Relaxed surfaces of ZrNb2C2 (R-3m)

Miller indices refer to the conventional cell with roughly a = 3.2 Å, c = 22.8 Å. A slab's termination, or an adsorbate's site, needn't be the most stable one. Unless it was free, the lattice is the bulk crystal's, which may come from another functional.

A (01-15) slab (12 C, 12 Nb and 6 Zr atoms), relaxed in r2SCAN:
30
Lattice="3.2106 0 0 1.6053 8.9706 0 0 0 27.3941" pbc="T T F"
C 3.208 4.986 7.643
C 3.209 1.52 7.74
Nb 1.602 6.366 7.704
Zr 1.603 3.254 7.764
Nb 1.604 0.125 8.061
Nb 3.207 4.963 9.922
C 1.603 3.492 10.043
Zr 3.209 1.814 10.145
C 1.604 0.077 10.173
Nb 1.606 7.552 10.379
Nb 1.603 3.534 12.258
Zr 1.605 0.351 12.505
C 3.209 2.061 12.454
C 1.605 7.603 12.552
Nb 3.212 6.132 12.762
Nb 3.209 2.108 14.632
C 1.605 0.637 14.842
C 3.212 6.179 14.94
Zr 1.606 7.889 14.889
Nb 1.608 4.706 15.136
Nb 1.604 0.688 17.015
Zr 3.212 6.426 17.249
C 1.606 8.162 17.221
C 1.607 4.748 17.351
Nb 3.214 3.277 17.472
Nb 1.607 8.115 19.333
Zr 1.608 4.986 19.63
Nb 1.609 1.874 19.69
C 3.212 6.72 19.654
C 3.213 3.254 19.751

A (01-18) slab (12 C, 12 Nb and 6 Zr atoms), relaxed in r2SCAN:
30
Lattice="3.2106 0 0 0 10.6758 0 0 0 25.9432" pbc="T T F"
Nb 0 3.727 7.641
C 1.605 5.118 7.62
Zr 0 6.852 8.009
C 1.605 8.558 8.237
Nb 0 9.901 8.609
Nb 1.605 1.692 9.532
C 0 3.21 9.637
Zr 1.605 4.909 10.007
C 0 6.573 10.274
Nb 1.605 8.023 10.485
Nb 0 10.446 11.508
C 1.605 1.263 11.623
Zr 0 2.951 11.97
C 1.605 4.631 12.313
Nb 0 6.115 12.442
Nb 1.605 8.533 13.501
C 0 10.017 13.63
Zr 1.605 1.021 13.973
C 0 2.709 14.32
Nb 1.605 4.202 14.435
Nb 0 6.624 15.458
C 1.605 8.075 15.669
Zr 0 9.739 15.936
C 1.605 0.762 16.306
Nb 0 2.28 16.412
Nb 1.605 4.747 17.334
C 0 6.09 17.707
Zr 1.605 7.796 17.935
Nb 1.605 0.245 18.303
C 0 9.53 18.323

A (0001) slab (4 C, 4 Nb and 2 Zr atoms), relaxed in r2SCAN:
10
Lattice="3.2106 0 0 -1.6053 2.7804 0 0 0 27.8763" pbc="T T F"
Nb 0 0 7.564
C 1.605 0.927 8.619
Zr 0 1.854 10.109
C 0 0 11.552
Nb 1.605 0.927 12.688
Nb 0 1.854 15.188
C 0 0 16.324
Zr 1.605 0.927 17.767
C 0 1.854 19.257
Nb 0 0 20.312

A (0 1 -1 11) slab (14 C, 14 Nb and 7 Zr atoms), relaxed in r2SCAN:
35
Lattice="3.2106 0 0 1.6053 12.7646 0 0 0 26.9573" pbc="T T F"
Nb 3.211 3.181 7.64
C 1.605 4.534 7.847
Zr 3.211 6.167 8.513
C 1.605 7.801 9.022
Nb 1.605 0.831 9.25
C 3.211 2.245 9.53
Nb 3.211 9.08 9.573
Zr 1.605 3.902 10.163
C 3.211 5.516 10.702
Nb 1.605 11.345 10.868
Nb 1.605 6.91 11.137
C 1.605 0.042 11.186
Zr 3.211 1.666 11.819
C 1.605 3.268 12.408
Nb 3.211 9.141 12.52
Nb 3.211 4.706 12.76
C 1.605 10.596 12.877
Zr 3.211 12.205 13.479
C 3.211 1.049 14.08
Nb 1.605 6.939 14.198
Nb 1.605 2.504 14.437
C 3.211 8.377 14.549
Zr 1.605 9.98 15.139
Nb 3.211 4.736 15.82
C 3.211 11.603 15.771
Nb 3.211 0.3 16.089
C 1.605 6.129 16.255
Zr 3.211 7.744 16.795
Nb 1.605 2.566 17.384
C 1.605 9.4 17.428
Nb 3.211 10.814 17.707
C 3.211 3.844 17.936
Zr 1.605 5.478 18.445
C 3.211 7.111 19.11
Nb 1.605 8.465 19.317
